Relaxed structures: β-Al1.5Ga0.5O3/β-Al1.25Ga0.75O3 on β-AlGaO3(010)

Each layer is strained to the substrate's lattice, and an alloy is one ordered cell. In a superlattice, the layers' middles were held while the interfaces relaxed.

A superlattice of the two layers (Al39Ga17O84), relaxed in r2SCAN:
140
Lattice="5.714 0 0 -2.8961 11.6772 0 0 0 20.4851" pbc="T T T"
Al 4.289 1.057 0.014
O 0.159 1.851 0.001
O 2.739 2.001 0.003
Al 2.907 3.936 0.004
O 2.783 5.806 0.007
O 0.035 5.871 0.005
Al -0.085 7.738 0.01
O 0.078 9.686 0.011
O 2.649 9.841 0.007
O -1.41 11.649 1.405
O 4.234 0.069 1.478
Al 1.348 1.828 1.464
O 1.558 3.758 1.469
O 4.083 3.902 1.468
Ga -0.02 4.773 1.468
Ga 2.84 6.904 1.472
O -1.262 7.778 1.476
O 1.26 7.915 1.459
Al 1.456 9.865 1.459
Al 4.288 1.056 2.941
O 0.161 1.851 2.93
O 2.74 2.004 2.932
Al 2.911 3.939 2.933
O 2.785 5.806 2.935
O 0.037 5.864 2.935
Al -0.082 7.726 2.938
O 0.12 9.656 2.939
O 2.613 9.792 2.935
Ga -1.477 10.623 2.917
O 1.49 0.009 4.402
O 4.24 0.063 4.402
Al 1.343 1.848 4.402
O 1.559 3.764 4.402
O 4.082 3.907 4.402
Ga -0.02 4.771 4.402
Ga 2.843 6.9 4.402
O -1.259 7.776 4.402
O 1.258 7.899 4.402
Al 1.45 9.852 4.402
Al 4.286 1.056 5.87
O 0.153 1.864 5.87
O 2.742 2.011 5.87
Al 2.915 3.94 5.87
O 2.787 5.806 5.87
O 0.035 5.861 5.87
Al -0.08 7.719 5.87
O 0.12 9.652 5.87
O 2.611 9.785 5.87
Ga -1.479 10.612 5.87
O 1.491 0.004 7.345
O 4.24 0.064 7.332
Al 1.345 1.843 7.336
O 1.558 3.761 7.338
O 4.083 3.903 7.338
Ga -0.021 4.772 7.337
Ga 2.843 6.902 7.335
O -1.259 7.774 7.334
O 1.258 7.899 7.338
Al 1.451 9.854 7.338
Al 4.288 1.055 8.795
O 0.16 1.849 8.807
O 2.74 2.003 8.805
Al 2.91 3.938 8.804
O 2.785 5.805 8.801
O 0.036 5.864 8.803
Al -0.081 7.725 8.799
O 0.121 9.654 8.799
O 2.612 9.79 8.803
Ga -1.476 10.617 8.825
O 4.234 0.068 10.258
Al 1.348 1.827 10.271
O 1.557 3.756 10.267
O 4.082 3.901 10.268
Ga -0.02 4.771 10.268
Ga 2.84 6.904 10.264
O -1.262 7.779 10.26
O 1.26 7.913 10.279
Al 1.456 9.864 10.278
O -1.41 11.648 10.332
Al 4.289 1.056 11.722
O 0.159 1.851 11.734
O 2.739 2 11.732
Al 2.907 3.936 11.731
O 2.783 5.805 11.728
O 0.035 5.87 11.73
Al -0.084 7.737 11.726
O 0.079 9.685 11.724
O 2.65 9.84 11.729
Al -1.474 10.619 11.748
O 4.23 0.072 13.185
Al 1.353 1.807 13.189
O 1.557 3.753 13.191
O 4.083 3.899 13.192
Ga -0.02 4.77 13.19
Ga 2.838 6.905 13.188
O -1.265 7.783 13.187
O 1.262 7.928 13.19
Al 1.463 9.874 13.191
O -1.414 11.609 13.197
Al 4.291 1.055 14.649
O 0.167 1.833 14.649
O 2.737 1.99 14.649
Al 2.902 3.933 14.649
O 2.782 5.804 14.649
O 0.036 5.873 14.649
Al -0.085 7.744 14.649
O 0.081 9.687 14.649
O 2.65 9.844 14.649
Al -1.473 10.622 14.649
O 4.23 0.072 16.108
Al 1.355 1.802 16.108
O 1.555 3.75 16.108
O 4.083 3.894 16.108
Ga -0.02 4.771 16.108
Ga 2.838 6.906 16.108
O -1.265 7.783 16.108
O 1.262 7.927 16.108
Al 1.463 9.875 16.108
O -1.412 11.605 16.108
Al 4.29 1.054 17.572
O 0.166 1.834 17.568
O 2.737 1.991 17.569
Al 2.903 3.934 17.568
O 2.781 5.806 17.569
O 0.036 5.874 17.568
Al -0.085 7.744 17.57
O 0.08 9.687 17.57
O 2.649 9.845 17.569
Al -1.474 10.623 17.564
O 4.229 0.072 19.036
Al 1.352 1.807 19.029
O 1.557 3.753 19.027
O 4.083 3.901 19.027
Ga -0.02 4.771 19.029
Ga 2.837 6.906 19.031
O -1.265 7.783 19.033
O 1.261 7.929 19.03
Al 1.462 9.874 19.028
O -1.415 11.608 19.019
Al -1.475 10.621 20.472
